Relaxed structures: MgVPBr

In MgVPBr, every Br atom was replaced by Cl or I. Each began in the structure of MgVPBr, and the atoms and the lattice relaxed within its symmetry.

MgVPCl (P4/mmm), held on the lattice of MgVPBr, spin-polarized, relaxed in PBE (Quantum ESPRESSO):
{"group": "P4/mmm", "cell": {"a": 3.817, "c": 5.259}, "sites": [["Cl", "1c", 0.5, 0.5, 0], ["Mg", "1d", 0.5, 0.5, 0.5], ["P", "1b", 0, 0, 0.5], ["V", "1a", 0, 0, 0]]}
